Relaxed structures from a DFT study of these cases:
- pentakis(dimethylamido)tantalum adsorbed on a full inhibitor layer of aniline (bound by aniline → C6H6N* + ½ H2; 2.0 per nm²) on bare W(110)
- the reaction [C6H5N]H* + Ta(NMe2)5 → [C6H5N]Ta(NMe2)4* + HNMe2 (Ta(NMe2)5 = pentakis(dimethylamido)tantalum) at a full inhibitor layer of aniline (bound by aniline → C6H6N* + ½ H2; 2.0 per nm²) on bare W(110)
- the reaction Ta(NMe2)5 → Ta(NMe2)4* + NMe2* (Ta(NMe2)5 = pentakis(dimethylamido)tantalum) at a full inhibitor layer of aniline (bound by aniline → C6H6N* + ½ H2; 2.0 per nm²) on bare W(110)
- pentakis(dimethylamido)tantalum adsorbed on a full inhibitor layer of aniline (bound by aniline → C6H6N* + ½ H2; 2.0 per nm²), less one molecule per cell, on bare W(110)
- the reaction Ta(NMe2)5 → Ta(NMe2)4* + NMe2* (Ta(NMe2)5 = pentakis(dimethylamido)tantalum) at a full inhibitor layer of aniline (bound by aniline → C6H6N* + ½ H2; 2.0 per nm²), less one molecule per cell, on bare W(110)

They can include metastable forms and reference structures, such as a clean host or a free molecule. Learned potentials proposed many of the starting structures, and made any amorphous part.

A slab (C28H48N8TaW84), relaxed in r2SCAN+rVV10 with the first 42 atoms held:
169
Lattice="12.9382 0 0 -5.9863 11.47 0 0 0 30" pbc="T T F"
W 3.862 0.273 6
W 11.586 0.819 6
W 6.373 1.365 6
W 1.159 1.912 6
W 8.883 2.458 6
W 3.669 3.004 6
W -1.545 3.55 6
W 6.179 4.096 6
W 0.965 4.643 6
W 8.69 5.189 6
W 3.476 5.735 6
W -1.738 6.281 6
W 5.986 6.827 6
W 0.772 7.374 6
W 8.497 7.92 6
W 3.283 8.466 6
W -1.931 9.012 6
W 5.793 9.558 6
W 0.579 10.104 6
W -4.635 10.651 6
W 3.09 11.197 6
W 0 0 8.235
W 7.724 0.546 8.235
W 2.51 1.092 8.235
W 10.235 1.639 8.235
W 5.021 2.185 8.235
W -0.193 2.731 8.235
W 7.531 3.277 8.235
W 2.317 3.823 8.235
W 10.042 4.37 8.235
W 4.828 4.916 8.235
W -0.386 5.462 8.235
W 7.338 6.008 8.235
W 2.124 6.554 8.235
W -3.09 7.101 8.235
W 4.635 7.647 8.235
W -0.579 8.193 8.235
W 7.145 8.739 8.235
W 1.931 9.285 8.235
W -3.283 9.832 8.235
W 4.441 10.378 8.235
W -0.772 10.924 8.235
W 8.868 2.473 10.449
W 8.484 7.944 10.443
W 3.873 0.282 10.508
W 11.587 0.834 10.47
W 6.365 1.346 10.468
W 1.178 1.907 10.479
W 3.693 3.002 10.491
W -1.562 3.55 10.473
W 6.168 4.056 10.474
W 0.957 4.633 10.478
W 8.69 5.209 10.457
W 3.472 5.723 10.455
W -1.709 6.274 10.457
W 5.974 6.819 10.46
W 0.772 7.368 10.471
W 3.283 8.474 10.475
W -1.946 8.997 10.485
W 5.787 9.587 10.471
W 0.572 10.092 10.475
W -4.637 10.658 10.459
W 3.094 11.213 10.478
W 7.496 3.281 12.55
W 7.665 0.541 12.632
W 2.54 1.088 12.612
W 7.36 5.97 12.618
W -3.097 7.001 12.613
W 4.699 7.695 12.618
W 7.153 8.724 12.58
W 1.963 9.309 12.612
W -0.766 10.924 12.624
W 10.162 1.66 12.698
W -0.173 2.727 12.722
W 2.298 3.815 12.73
W 10.093 4.363 12.699
W 4.866 4.926 12.678
W -0.405 5.46 12.654
W 2.178 6.541 12.69
W -0.502 8.182 12.684
W 4.449 10.384 12.695
W 6.951 11.455 12.716
W -3.289 9.85 12.768
W 5.011 2.219 13.103
N 10.068 3.093 14.449
N -0.58 6.916 14.407
C 4.073 6.353 14.512
C 8.628 7.146 14.509
C -1.868 7.478 14.62
C -4.466 8.626 14.558
C 0.427 1.339 14.741
C 11.065 2.125 14.696
C 5.533 11.142 14.743
C 10.549 0.761 14.785
C 4.134 3.856 14.784
C 4.845 5.131 14.812
C 1.962 5.157 14.821
C 2.633 6.439 14.822
C -2.992 6.582 14.763
H 4.63 7.286 14.777
C -0.467 2.498 14.861
H 9.216 2.868 14.948
C 2.66 3.887 14.885
H 7.765 6.567 14.877
C -2.021 8.913 14.861
C 6.93 11.455 14.909
H 7.551 0.534 15.04
H 1.462 1.504 15.028
H 7.501 8.953 14.958
C -3.336 9.454 14.963
N 4.823 2.632 15.076
H 0.124 7.168 15.096
H 5.221 10.17 15.135
H 0.945 5.13 15.198
H -2.845 5.608 15.216
H 5.868 0.14 15.329
H 9.633 0.594 15.338
H -1.187 9.455 15.297
H 5.772 5.197 15.359
H -5.361 10.752 15.407
H 2.216 3.122 15.514
H 2.296 7.228 15.491
H -3.5 10.36 15.526
H 7.555 3.17 15.641
H -0.218 3.295 15.558
C 6.831 0.222 15.84
H 7.8 4.912 15.764
H 3.801 0.553 16.058
H 1.176 10.685 16.15
C 7.696 3.991 16.349
N 6.797 1.16 16.915
H 8.639 3.856 16.897
H 4.081 5.398 16.921
H 8.882 1.468 16.981
H 1.694 0.108 17.076
N 3.763 0.629 17.079
H 2.038 1.856 17.102
N 6.562 4.059 17.246
Ta 5.297 2.51 17.323
H 6.569 6.166 17.349
H 2.411 5.109 17.414
H -2.512 10.011 17.392
H -0.817 10.55 17.382
C 2.362 0.883 17.462
C 8.059 1.145 17.631
C 3.458 5.038 17.733
C -1.828 10.813 17.681
H 8.317 0.135 17.983
C 6.626 5.285 18.01
N 3.797 3.674 18.113
H 2.296 0.874 18.547
H 8.027 1.819 18.485
H 7.578 5.355 18.554
H 3.577 5.713 18.594
H 5.814 5.351 18.728
H -1.858 10.922 18.762
H 1.889 3.303 18.944
H 0.275 11.423 19.05
C 2.945 3.337 19.243
N 5.635 1.952 19.277
H 3.222 2.377 19.673
C 6.086 0.689 19.827
H 3.023 4.102 20.028
H 5.305 3.891 20.052
H 7.022 0.815 20.391
C 5.703 2.928 20.353
H 5.352 0.279 20.538
H 6.747 3.076 20.67
H 5.147 2.59 21.242

A slab (C26H41N7TaW84), relaxed in r2SCAN+rVV10 with the first 42 atoms held:
159
Lattice="12.9382 0 0 -5.9863 11.47 0 0 0 30" pbc="T T F"
W 3.862 0.273 6
W 11.586 0.819 6
W 6.373 1.365 6
W 1.159 1.912 6
W 8.883 2.458 6
W 3.669 3.004 6
W -1.545 3.55 6
W 6.179 4.096 6
W 0.965 4.643 6
W 8.69 5.189 6
W 3.476 5.735 6
W -1.738 6.281 6
W 5.986 6.827 6
W 0.772 7.374 6
W 8.497 7.92 6
W 3.283 8.466 6
W -1.931 9.012 6
W 5.793 9.558 6
W 0.579 10.104 6
W -4.635 10.651 6
W 3.09 11.197 6
W 0 0 8.235
W 7.724 0.546 8.235
W 2.51 1.092 8.235
W 10.235 1.639 8.235
W 5.021 2.185 8.235
W -0.193 2.731 8.235
W 7.531 3.277 8.235
W 2.317 3.823 8.235
W 10.042 4.37 8.235
W 4.828 4.916 8.235
W -0.386 5.462 8.235
W 7.338 6.008 8.235
W 2.124 6.554 8.235
W -3.09 7.101 8.235
W 4.635 7.647 8.235
W -0.579 8.193 8.235
W 7.145 8.739 8.235
W 1.931 9.285 8.235
W -3.283 9.832 8.235
W 4.441 10.378 8.235
W -0.772 10.924 8.235
W 8.867 2.47 10.45
W 8.485 7.945 10.444
W 3.867 0.277 10.505
W 11.59 0.833 10.475
W 6.364 1.345 10.46
W 1.176 1.906 10.483
W 3.692 3.005 10.484
W -1.564 3.547 10.477
W 6.171 4.063 10.468
W 0.954 4.633 10.475
W 8.691 5.21 10.458
W 3.469 5.728 10.453
W -1.711 6.271 10.459
W 5.976 6.825 10.457
W 0.77 7.367 10.471
W 3.283 8.476 10.476
W -1.947 8.997 10.486
W 5.79 9.591 10.475
W 0.572 10.091 10.473
W -4.637 10.655 10.465
W 3.097 11.212 10.478
W 7.504 3.279 12.54
W 7.682 0.533 12.632
W 2.536 1.083 12.61
W 7.362 5.966 12.625
W -3.098 7.001 12.611
W 4.696 7.699 12.618
W 7.155 8.722 12.584
W 1.968 9.3 12.61
W -0.767 10.91 12.611
W 10.165 1.655 12.701
W -0.178 2.723 12.738
W 2.292 3.82 12.721
W 10.087 4.361 12.714
W 4.865 4.951 12.664
W -0.407 5.454 12.654
W 2.173 6.541 12.69
W -0.503 8.176 12.685
W 4.458 10.384 12.704
W -5.979 11.458 12.734
W -3.289 9.84 12.79
W 5.014 2.211 12.926
N -0.582 6.902 14.403
N 10.038 3.076 14.463
C 4.069 6.355 14.528
C 8.625 7.104 14.51
C -1.873 7.454 14.618
C -4.471 8.588 14.574
C 11.046 2.116 14.704
C 4.113 3.867 14.703
C -2.99 6.542 14.748
H 7.74 0.387 14.821
C 10.541 0.748 14.789
C 0.414 1.345 14.819
C 4.833 5.129 14.806
C 1.956 5.151 14.833
C 2.628 6.431 14.831
H 4.623 7.284 14.801
C 5.534 11.134 14.755
C -0.488 2.495 14.886
N 4.82 2.64 14.945
C 2.649 3.878 14.862
H 7.775 6.502 14.88
C -2.037 8.878 14.909
C 6.926 11.458 14.943
H 9.184 2.843 14.963
H 7.489 8.913 14.962
C -3.349 9.415 15.002
H 6.007 0.135 15.074
H 1.44 1.512 15.138
H 0.118 7.144 15.1
H 5.225 10.161 15.146
H 0.942 5.122 15.214
H -2.839 5.57 15.206
H 9.631 0.585 15.352
H 5.761 5.176 15.363
H -1.206 9.414 15.356
H -5.359 10.756 15.436
H 2.239 3.107 15.502
H 2.282 7.226 15.487
C 6.952 0.206 15.621
H -0.253 3.31 15.566
H -3.512 10.314 15.58
H 7.624 4.019 15.804
H 1.214 10.677 16.015
H -1.689 11.335 16.33
N 6.93 1.23 16.605
Ta 5.321 2.53 16.913
C 7.776 4.247 16.864
H 7.917 5.335 16.953
H 8.714 3.766 17.183
H 8.936 0.946 17.263
H 3.245 5.746 17.303
C -1.704 11.276 17.422
C 7.907 0.983 17.65
H 1.781 3.991 17.605
H 4.976 5.57 17.6
N 3.873 3.777 17.706
N 6.649 3.808 17.659
H -0.903 10.589 17.736
H -2.665 10.826 17.71
H 2.344 2.342 17.931
C 3.995 5.211 17.901
N 4.423 1.121 18
C 2.538 3.394 18.134
H 7.723 0.021 18.154
H 7.866 1.767 18.406
C 6.743 4.26 19.03
H 3.823 5.488 18.954
H 6.828 5.354 19.087
H 2.386 3.58 19.209
C 4.191 1.127 19.425
H 7.63 3.84 19.525
H 5.86 3.958 19.593
H 3.183 0.761 19.668
H 4.287 2.137 19.822
H 4.909 0.481 19.951

A slab (C22H42N7TaW84), relaxed in r2SCAN+rVV10 with the first 42 atoms held:
156
Lattice="12.9382 0 0 -5.9863 11.47 0 0 0 27.5" pbc="T T F"
W 3.862 0.273 6
W 11.586 0.819 6
W 6.373 1.365 6
W 1.159 1.912 6
W 8.883 2.458 6
W 3.669 3.004 6
W -1.545 3.55 6
W 6.179 4.096 6
W 0.965 4.643 6
W 8.69 5.189 6
W 3.476 5.735 6
W -1.738 6.281 6
W 5.986 6.827 6
W 0.772 7.374 6
W 8.497 7.92 6
W 3.283 8.466 6
W -1.931 9.012 6
W 5.793 9.558 6
W 0.579 10.104 6
W -4.635 10.651 6
W 3.09 11.197 6
W 0 0 8.235
W 7.724 0.546 8.235
W 2.51 1.092 8.235
W 10.235 1.639 8.235
W 5.021 2.185 8.235
W -0.193 2.731 8.235
W 7.531 3.277 8.235
W 2.317 3.823 8.235
W 10.042 4.37 8.235
W 4.828 4.916 8.235
W -0.386 5.462 8.235
W 7.338 6.008 8.235
W 2.124 6.554 8.235
W -3.09 7.101 8.235
W 4.635 7.647 8.235
W -0.579 8.193 8.235
W 7.145 8.739 8.235
W 1.931 9.285 8.235
W -3.283 9.832 8.235
W 4.441 10.378 8.235
W -0.772 10.924 8.235
W 6.381 1.346 10.434
W 8.872 2.477 10.432
W 3.861 0.285 10.473
W 11.594 0.827 10.473
W 1.169 1.904 10.504
W 3.679 3.014 10.509
W -1.565 3.551 10.481
W 6.182 4.077 10.453
W 0.935 4.636 10.456
W 8.713 5.219 10.472
W 3.464 5.722 10.474
W -1.731 6.305 10.495
W 5.971 6.813 10.482
W 0.761 7.382 10.468
W 8.506 7.916 10.477
W 3.291 8.47 10.471
W -1.937 8.986 10.494
W 5.802 9.567 10.5
W 0.576 10.079 10.461
W -4.629 10.656 10.468
W 3.099 11.203 10.469
W 7.498 3.246 12.523
W 7.705 0.545 12.585
W -0.436 5.467 12.627
W 7.372 5.964 12.575
W 2.09 6.575 12.589
W 4.65 7.626 12.64
W 7.179 8.687 12.616
W 1.975 9.286 12.594
W -3.272 9.855 12.59
W -0.74 10.922 12.564
W 2.568 1.056 12.717
W 10.172 1.65 12.666
W 5.033 2.162 12.676
W 2.218 3.915 12.719
W 10.089 4.387 12.676
W 4.462 10.368 12.698
W -0.18 2.716 12.752
W 4.946 4.884 12.797
W -0.615 8.204 12.84
W -5.95 11.426 12.759
W -3.071 7.168 12.923
N 3.806 1.842 14.414
N 9.995 3.074 14.422
C 4.021 6.049 14.548
C 3.832 3.255 14.639
C 2.652 5.417 14.567
H 0.092 10.998 14.579
C 10.949 2.065 14.695
H 7.176 7.806 14.669
C 5.41 11.085 14.715
C 10.417 0.708 14.765
C 2.566 3.954 14.819
H -0.789 4.849 14.798
H 4.058 7.126 14.824
H 1.867 9.442 14.835
C 0.322 1.259 14.874
C -0.577 2.405 14.889
H 9.113 2.872 14.888
H -1.63 10.49 14.883
C 5.08 3.884 14.995
C 5.153 5.291 15.044
H 7.834 5.548 15.027
H 0.055 6.39 15.044
N -0.199 8.933 14.961
H -4.58 9.129 15.005
C 6.81 11.38 14.956
N 9.179 7.19 15.089
H 5.09 10.107 15.095
H 4.202 1.293 15.173
H 1.329 1.441 15.236
H 1.919 5.962 15.156
C -0.59 10.325 15.192
H 9.488 0.541 15.305
H 5.921 3.271 15.305
C 8.07 8.119 15.285
H 9.468 5.144 15.498
H 5.997 5.798 15.484
H 1.526 7.797 15.46
C 1.175 8.823 15.461
H -5.522 10.648 15.459
H -0.34 3.177 15.611
H 1.89 3.58 15.586
C -0.423 5.559 15.58
C 8.706 5.903 15.604
H -3.328 10.894 15.689
Ta -1.776 7.934 15.995
H 0.354 5.049 16.166
H -0.438 10.65 16.228
H 7.698 8.118 16.319
N -1.496 6.034 16.401
H 1.263 9.232 16.472
H 8.393 5.983 16.658
C -3.329 10.617 16.748
H 10.671 4.18 17.02
N -2.967 9.234 16.953
H -4.341 10.804 17.125
H -2.662 11.316 17.283
C -1.892 5.122 17.442
H 0.47 6.376 17.671
N -0.61 8.198 17.725
H -1.046 4.878 18.098
H -2.681 5.555 18.057
C 0.406 7.298 18.237
H 1.406 7.763 18.215
C -3.535 8.712 18.181
H -4.622 8.865 18.21
H -1.249 10.149 18.228
H -3.348 7.639 18.279
H 0.491 9.881 18.416
C -0.504 9.412 18.513
H -3.106 9.192 19.071
H 0.213 7.04 19.291
H -0.627 9.197 19.586

A slab (C22H42N7TaW84), relaxed in r2SCAN+rVV10 with the first 42 atoms held:
156
Lattice="12.9382 0 0 -5.9863 11.47 0 0 0 27.5" pbc="T T F"
W 3.862 0.273 6
W 11.586 0.819 6
W 6.373 1.365 6
W 1.159 1.912 6
W 8.883 2.458 6
W 3.669 3.004 6
W -1.545 3.55 6
W 6.179 4.096 6
W 0.965 4.643 6
W 8.69 5.189 6
W 3.476 5.735 6
W -1.738 6.281 6
W 5.986 6.827 6
W 0.772 7.374 6
W 8.497 7.92 6
W 3.283 8.466 6
W -1.931 9.012 6
W 5.793 9.558 6
W 0.579 10.104 6
W -4.635 10.651 6
W 3.09 11.197 6
W 0 0 8.235
W 7.724 0.546 8.235
W 2.51 1.092 8.235
W 10.235 1.639 8.235
W 5.021 2.185 8.235
W -0.193 2.731 8.235
W 7.531 3.277 8.235
W 2.317 3.823 8.235
W 10.042 4.37 8.235
W 4.828 4.916 8.235
W -0.386 5.462 8.235
W 7.338 6.008 8.235
W 2.124 6.554 8.235
W -3.09 7.101 8.235
W 4.635 7.647 8.235
W -0.579 8.193 8.235
W 7.145 8.739 8.235
W 1.931 9.285 8.235
W -3.283 9.832 8.235
W 4.441 10.378 8.235
W -0.772 10.924 8.235
W 6.379 1.345 10.442
W 8.869 2.477 10.437
W 0.939 4.634 10.448
W 3.861 0.283 10.478
W 11.593 0.827 10.476
W 1.169 1.906 10.505
W 3.681 3.014 10.509
W -1.567 3.544 10.478
W 6.184 4.081 10.46
W 8.71 5.218 10.477
W 3.469 5.726 10.479
W -1.745 6.276 10.47
W 5.971 6.815 10.487
W 0.769 7.386 10.453
W 8.497 7.91 10.473
W 3.292 8.476 10.482
W -1.941 8.989 10.477
W 5.798 9.571 10.501
W 0.581 10.095 10.457
W -4.627 10.66 10.468
W 3.099 11.203 10.478
W 7.5 3.255 12.525
W 7.687 0.524 12.604
W -0.429 5.453 12.595
W 7.378 5.995 12.609
W 2.083 6.59 12.607
W -0.565 8.168 12.613
W 7.169 8.696 12.609
W 1.946 9.287 12.631
W -3.262 9.854 12.578
W -0.736 10.881 12.595
W 2.568 1.055 12.72
W 10.171 1.653 12.669
W 5.032 2.147 12.678
W 2.223 3.923 12.719
W 10.093 4.398 12.695
W 4.655 7.635 12.665
W 4.443 10.378 12.718
W -0.181 2.731 12.752
W 4.951 4.886 12.796
W -3.07 7.121 12.847
W -5.948 11.439 12.755
N 3.785 1.852 14.414
N 9.995 3.071 14.424
C 3.817 3.263 14.648
C 2.663 5.438 14.561
C 4.037 6.057 14.555
C 10.973 2.077 14.684
H 7.63 8.387 14.711
C 5.47 11.098 14.733
C 10.461 0.708 14.762
C 2.559 3.979 14.823
H 4.078 7.13 14.842
C 0.353 1.305 14.865
C -0.561 2.439 14.889
H 9.12 2.86 14.898
C 5.073 3.879 14.992
H -0.589 5.064 15.022
C 5.165 5.283 15.041
H -3.933 9.533 15.003
C 6.867 11.416 14.96
H 1.914 6.029 15.089
H 7.833 6.183 15.08
H 5.161 10.119 15.113
H -0.524 10.835 15.056
H 4.196 1.295 15.157
H 1.363 1.498 15.214
N -3.44 7.48 15.218
H 9.537 0.533 15.31
H 5.911 3.255 15.289
C -4.381 8.582 15.321
H 6.024 5.779 15.466
H 0.005 6.643 15.502
H 1.28 9.397 15.475
H -5.437 10.705 15.465
H -0.328 3.234 15.587
H 1.862 3.609 15.573
H 9.338 5.395 15.556
H -2.158 10.464 15.616
C 8.754 6.301 15.679
C -0.332 5.681 15.907
C -1.11 10.447 15.918
N -0.654 9.117 16.248
H 8.163 8.692 16.339
H 0.503 5.201 16.438
C 0.791 9.098 16.414
H 10.591 3.961 16.666
H 8.428 6.404 16.733
H 1.147 8.104 16.686
N -1.477 5.865 16.76
H -0.946 11.148 16.755
Ta -1.87 7.757 16.997
H 1.096 9.801 17.201
C -1.962 4.67 17.407
H -3.385 10.486 17.353
H -1.165 4.163 17.967
H 10.17 4.911 18.102
N -3.321 8.52 18.116
H -4.872 9.956 18.14
C -3.776 9.894 18.18
H 0.109 5.719 18.56
N -0.736 7.638 18.691
H -3.454 10.367 19.119
C 0.146 6.606 19.184
H -3.446 6.721 19.202
H 1.191 6.954 19.21
C -3.843 7.738 19.218
H 8 7.673 19.17
H -1.198 9.645 19.159
C -0.62 8.805 19.548
H 0.426 9.132 19.631
H -0.112 6.313 20.214
H -3.57 8.184 20.185
H -0.969 8.594 20.57

A slab (C22H42N7TaW84), relaxed in r2SCAN+rVV10 with the first 42 atoms held:
156
Lattice="12.9382 0 0 -5.9863 11.47 0 0 0 27.5" pbc="T T F"
W 3.862 0.273 6
W 11.586 0.819 6
W 6.373 1.365 6
W 1.159 1.912 6
W 8.883 2.458 6
W 3.669 3.004 6
W -1.545 3.55 6
W 6.179 4.096 6
W 0.965 4.643 6
W 8.69 5.189 6
W 3.476 5.735 6
W -1.738 6.281 6
W 5.986 6.827 6
W 0.772 7.374 6
W 8.497 7.92 6
W 3.283 8.466 6
W -1.931 9.012 6
W 5.793 9.558 6
W 0.579 10.104 6
W -4.635 10.651 6
W 3.09 11.197 6
W 0 0 8.235
W 7.724 0.546 8.235
W 2.51 1.092 8.235
W 10.235 1.639 8.235
W 5.021 2.185 8.235
W -0.193 2.731 8.235
W 7.531 3.277 8.235
W 2.317 3.823 8.235
W 10.042 4.37 8.235
W 4.828 4.916 8.235
W -0.386 5.462 8.235
W 7.338 6.008 8.235
W 2.124 6.554 8.235
W -3.09 7.101 8.235
W 4.635 7.647 8.235
W -0.579 8.193 8.235
W 7.145 8.739 8.235
W 1.931 9.285 8.235
W -3.283 9.832 8.235
W 4.441 10.378 8.235
W -0.772 10.924 8.235
W 6.381 1.346 10.441
W 8.869 2.478 10.439
W 0.944 4.633 10.446
W 3.862 0.279 10.483
W 11.595 0.826 10.477
W 1.172 1.906 10.511
W 3.682 3.013 10.511
W -1.568 3.541 10.473
W 6.186 4.081 10.459
W 8.71 5.226 10.483
W 3.468 5.728 10.479
W -1.741 6.274 10.453
W 5.967 6.813 10.482
W 0.768 7.387 10.452
W 8.49 7.912 10.468
W 3.291 8.476 10.481
W -1.947 8.981 10.486
W 5.798 9.572 10.501
W 0.579 10.094 10.458
W -4.621 10.662 10.47
W 3.101 11.203 10.477
W 7.506 3.265 12.523
W 7.686 0.526 12.602
W -0.431 5.454 12.57
W 7.36 6.009 12.61
W 2.079 6.591 12.615
W -0.558 8.17 12.608
W 7.151 8.714 12.586
W 1.948 9.291 12.632
W -3.265 9.839 12.605
W -0.732 10.872 12.598
W 2.575 1.056 12.724
W 10.176 1.655 12.674
W 5.041 2.137 12.678
W 2.226 3.934 12.73
W 10.096 4.399 12.7
W 4.66 7.644 12.668
W 4.447 10.379 12.72
W -0.18 2.74 12.751
W 4.948 4.875 12.786
W -5.942 11.44 12.759
W -3.084 7.092 12.94
N 3.793 1.868 14.412
N 10.009 3.064 14.429
C 4.081 6.069 14.533
C 2.695 5.466 14.572
C 10.993 2.08 14.684
C 3.836 3.28 14.654
C 5.506 11.101 14.743
C 10.489 0.706 14.761
C 2.583 4.003 14.833
H 4.142 7.152 14.799
C 0.375 1.319 14.892
C -0.545 2.447 14.894
H 9.137 2.852 14.908
N -3.299 7.324 14.939
C 5.104 3.886 14.979
C 5.219 5.292 15.009
H -3.195 9.444 14.985
C 6.897 11.43 14.981
H 4.195 1.291 15.145
H 1.944 6.068 15.099
H 5.201 10.116 15.108
H 1.389 1.517 15.226
H 9.571 0.537 15.318
H 5.942 3.253 15.256
H 0.14 5.23 15.431
H 6.108 5.785 15.386
H -0.146 9.291 15.377
H 2.371 9.704 15.423
H -5.378 10.702 15.424
H 9.587 5.298 15.496
C -3.645 8.593 15.528
H -0.326 3.273 15.56
H 1.878 3.632 15.575
H 8.198 8.736 15.557
H -0.774 6.69 15.806
C 9.286 6.273 15.871
H 8.194 6.252 16.037
C -0.463 5.725 16.205
H -1.356 5.115 16.362
C -0.119 9.358 16.478
C 2.282 9.759 16.521
H -3.274 8.658 16.567
H -0.338 10.395 16.768
H 2.115 10.811 16.786
H -3.185 6.45 16.856
H -0.919 8.715 16.87
H 3.267 6.163 17.014
N 1.182 8.939 16.989
H 3.223 9.424 16.962
H 1.09 3.915 17.503
N 0.272 5.869 17.455
H 4.658 6.99 17.718
C 3.777 6.381 17.957
C 0.504 4.596 18.129
Ta 1.089 7.458 18.224
H -0.452 4.108 18.358
H 4.118 5.426 18.376
N 2.89 7.077 18.885
H 1.045 4.745 19.07
N -0.053 8.016 19.729
H -1.303 6.334 19.846
H 0.944 9.871 19.804
H -2.135 7.885 20.053
H 4.399 7.933 20.074
H -0.807 9.965 20.056
C 3.494 7.321 20.178
C -1.212 7.332 20.274
C 0.089 9.364 20.258
H 3.785 6.379 20.662
H 2.796 7.843 20.834
H 0.246 9.344 21.344
H -1.132 7.24 21.365

A slab (C22H42N7TaW84), relaxed in r2SCAN+rVV10 with the first 42 atoms held:
156
Lattice="12.9382 0 0 -5.9863 11.47 0 0 0 27.5" pbc="T T F"
W 3.862 0.273 6
W 11.586 0.819 6
W 6.373 1.365 6
W 1.159 1.912 6
W 8.883 2.458 6
W 3.669 3.004 6
W -1.545 3.55 6
W 6.179 4.096 6
W 0.965 4.643 6
W 8.69 5.189 6
W 3.476 5.735 6
W -1.738 6.281 6
W 5.986 6.827 6
W 0.772 7.374 6
W 8.497 7.92 6
W 3.283 8.466 6
W -1.931 9.012 6
W 5.793 9.558 6
W 0.579 10.104 6
W -4.635 10.651 6
W 3.09 11.197 6
W 0 0 8.235
W 7.724 0.546 8.235
W 2.51 1.092 8.235
W 10.235 1.639 8.235
W 5.021 2.185 8.235
W -0.193 2.731 8.235
W 7.531 3.277 8.235
W 2.317 3.823 8.235
W 10.042 4.37 8.235
W 4.828 4.916 8.235
W -0.386 5.462 8.235
W 7.338 6.008 8.235
W 2.124 6.554 8.235
W -3.09 7.101 8.235
W 4.635 7.647 8.235
W -0.579 8.193 8.235
W 7.145 8.739 8.235
W 1.931 9.285 8.235
W -3.283 9.832 8.235
W 4.441 10.378 8.235
W -0.772 10.924 8.235
W 6.381 1.347 10.441
W 8.872 2.472 10.435
W 0.942 4.635 10.445
W 3.861 0.287 10.479
W 11.597 0.824 10.476
W 1.172 1.906 10.506
W 3.685 3.017 10.509
W -1.565 3.538 10.471
W 6.193 4.092 10.469
W 8.701 5.212 10.482
W 3.469 5.727 10.48
W -1.742 6.282 10.462
W 5.964 6.808 10.489
W 0.768 7.389 10.453
W 8.493 7.902 10.478
W 3.288 8.477 10.483
W -1.939 8.997 10.474
W 5.795 9.572 10.491
W 0.58 10.094 10.463
W -4.625 10.663 10.459
W 3.1 11.199 10.478
W 7.518 3.259 12.53
W 7.683 0.525 12.606
W -0.443 5.465 12.576
W 2.062 6.604 12.611
W 4.642 7.636 12.645
W -0.6 8.164 12.644
W 7.156 8.729 12.559
W 1.933 9.297 12.642
W -3.243 9.847 12.596
W -0.738 10.873 12.598
W 2.576 1.055 12.714
W 10.184 1.636 12.671
W 5.042 2.155 12.681
W 2.225 3.934 12.71
W 10.107 4.358 12.67
W 7.405 5.984 12.736
W 4.439 10.383 12.723
W -0.177 2.736 12.752
W 4.984 4.899 12.802
W -3.11 7.126 12.764
W -5.938 11.445 12.758
N 3.775 1.861 14.405
N 10.014 3.035 14.413
C 4.049 6.059 14.538
N 8.479 6.77 14.532
C 2.665 5.452 14.553
H 7.539 8.741 14.615
C 11.014 2.068 14.668
C 3.806 3.27 14.652
C 5.551 11.095 14.742
C 10.519 0.687 14.755
C 2.553 3.993 14.818
H 4.103 7.141 14.791
C 0.397 1.341 14.886
C -0.534 2.46 14.899
H 9.148 2.818 14.903
C 5.069 3.878 14.99
C 5.177 5.285 15.038
C 6.937 11.444 14.979
H 4.162 1.287 15.148
H 1.902 6.055 15.062
H 5.26 10.107 15.107
H 1.41 1.545 15.217
H 9.511 5.052 15.222
C 7.897 7.906 15.249
H 9.609 0.518 15.331
H 5.905 3.248 15.279
H -0.042 11.356 15.28
H -2.002 9.734 15.447
H -5.322 10.733 15.43
H 1.831 3.622 15.542
H -0.08 5.47 15.537
H 6.044 5.77 15.462
H -0.334 3.292 15.568
C 8.873 5.841 15.604
H -1.244 6.74 15.833
H 7.048 7.595 15.877
H -4.291 8.387 15.896
H 2.315 8.704 15.898
H 7.994 5.385 16.087
C -0.611 6.008 16.337
H 9.425 6.385 16.385
H 3.441 9.937 16.436
C 0.053 11.263 16.377
C -1.822 9.719 16.536
H 1.109 11.394 16.617
H 3.811 8.209 16.71
C 3.017 8.966 16.712
N -0.418 9.971 16.827
H 5.466 0.599 16.859
H -1.242 5.286 16.871
H -2.119 8.725 16.899
H -2.461 10.465 17.03
H 1.866 5.211 17.095
N 0.323 6.655 17.243
Ta 0.486 8.539 17.758
C 1.258 5.714 17.854
N 2.344 9.032 18.007
H 0.713 4.947 18.42
H 1.937 6.227 18.542
H 3.711 10.298 18.971
C 3.212 9.333 19.12
H 3.993 8.569 19.229
H -0.79 10.667 19.422
N -0.308 8.623 19.553
H -0.044 6.587 20.021
H 2.634 9.377 20.044
C -0.885 9.834 20.118
H -1.948 9.689 20.347
C -0.474 7.491 20.449
H -1.537 7.303 20.647
H -0.377 10.104 21.053
H 0.014 7.684 21.413
